Relaxed surfaces of Pd17Se15 (Pm-3m)

Miller indices refer to the conventional cell with roughly a = 10.7 Å. A slab's termination, or an adsorbate's site, needn't be the most stable one. Unless it was free, the lattice is the bulk crystal's, which may come from another functional.

A (110) slab (68 Pd and 60 Se atoms), relaxed in RPBE with the first 69 atoms held:
128
Lattice="10.873 0 0 0 15.3768 0 0 0 32.1203" pbc="T T F"
Se 5.437 15.287 6.293
Se 0 0.134 7.139
Pd 4.01 1.481 7.617
Pd 6.863 1.481 7.617
Pd 4.04 13.709 7.614
Pd 6.833 13.709 7.614
Se 1.861 2.495 8.391
Se 9.012 2.495 8.391
Se 1.829 12.892 8.449
Se 9.044 12.892 8.449
Pd 0 11.066 8.582
Pd 1.675 0.025 8.932
Pd 9.198 0.025 8.932
Se 2.443 6.024 8.943
Se 8.43 6.024 8.943
Se 2.162 9.422 8.894
Se 8.711 9.422 8.894
Pd 0 5.913 9.248
Pd 3.727 3.885 9.445
Pd 7.146 3.885 9.445
Se 5.437 2.078 9.51
Pd 3.593 11.466 9.556
Pd 7.28 11.466 9.556
Se 5.437 13.203 9.576
Pd 0 8.641 9.934
Pd 2.564 7.712 10.788
Pd 8.309 7.712 10.788
Se 0 4.135 10.896
Se 5.437 5.165 10.908
Se 5.437 10.205 10.862
Pd 1.65 2.308 10.95
Pd 9.223 2.308 10.95
Pd 5.437 7.691 11.048
Se 0 11.483 11.095
Pd 1.664 13.28 11.079
Pd 9.209 13.28 11.079
Pd 5.437 0.015 11.162
Se 2.891 0.091 11.168
Se 7.982 0.091 11.168
Pd 3.819 3.89 12.498
Pd 7.054 3.89 12.498
Pd 3.846 11.514 12.54
Pd 7.027 11.514 12.54
Se 2.503 5.971 12.603
Se 8.37 5.971 12.603
Se 2.487 9.454 12.635
Se 8.386 9.454 12.635
Pd 0 5.861 12.715
Pd 0 9.605 12.769
Se 5.437 1.956 12.94
Se 5.437 13.471 12.959
Pd 1.703 0.013 13.403
Pd 9.17 0.013 13.403
Se 1.833 2.584 13.495
Se 9.04 2.584 13.495
Se 5.437 7.752 13.556
Se 1.887 12.832 13.571
Se 8.986 12.832 13.571
Se 0 7.704 14.416
Pd 3.835 6.137 14.705
Pd 7.038 6.137 14.705
Pd 0 3.871 14.786
Pd 3.801 9.291 14.755
Pd 7.072 9.291 14.755
Pd 0 11.559 14.834
Pd 3.801 1.602 14.865
Pd 7.072 1.602 14.865
Pd 3.835 13.826 14.915
Pd 7.038 13.826 14.915
Se 0.001 0.016 15.197
Se 1.869 5.166 16.026
Se 5.436 0.067 16.07
Se 8.991 5.154 16.076
Se 1.841 10.281 16.13
Pd 1.685 7.714 16.22
Se 9.052 10.257 16.151
Pd 9.195 7.695 16.276
Se 5.442 5.815 16.661
Se 5.44 9.647 16.687
Pd -0.001 1.894 16.852
Pd 0.011 13.545 16.884
Se 2.478 1.782 16.964
Se 8.378 1.785 16.959
Pd 3.827 3.858 17.049
Se 2.508 13.68 17.021
Se 8.385 13.658 16.992
Pd 7.007 3.842 17.067
Pd 3.843 11.598 17.143
Pd 7.035 11.593 17.104
Pd 1.656 5.562 18.516
Pd 5.462 7.741 18.473
Se 2.877 7.778 18.46
Pd 5.412 0.062 18.586
Se 0.015 3.727 18.602
Pd 9.273 5.594 18.614
Se 8.062 7.806 18.571
Se 5.387 2.579 18.727
Pd 1.653 10.047 18.676
Pd 9.239 10.047 18.705
Pd 2.493 0.085 18.835
Pd 8.317 0.058 18.784
Se 0.005 11.89 18.752
Se 5.455 12.912 18.758
Pd 10.815 1.433 19.948
Pd 3.488 3.826 20.012
Pd 7.192 3.822 20.049
Se 5.262 5.608 20.015
Se 5.573 9.872 20.109
Pd 7.26 11.71 20.116
Pd 0.028 13.994 20.067
Pd 3.74 11.648 20.217
Se 8.437 1.695 20.643
Pd 1.69 7.802 20.628
Se 2.26 1.787 20.742
Se 2.441 13.818 20.709
Se 8.507 13.828 20.683
Pd 0.761 4.168 20.939
Pd 9.241 7.566 20.891
Se 9.002 5.106 21.196
Se 1.897 10.274 21.214
Se 8.976 10.125 21.259
Pd 3.642 6.118 21.834
Pd 4.042 9.275 21.914
Pd 6.644 5.906 21.999
Pd 6.859 8.978 21.989
Se 0.249 7.535 22.587
Se 1.499 5.442 22.895
Se 5.231 7.538 23.235
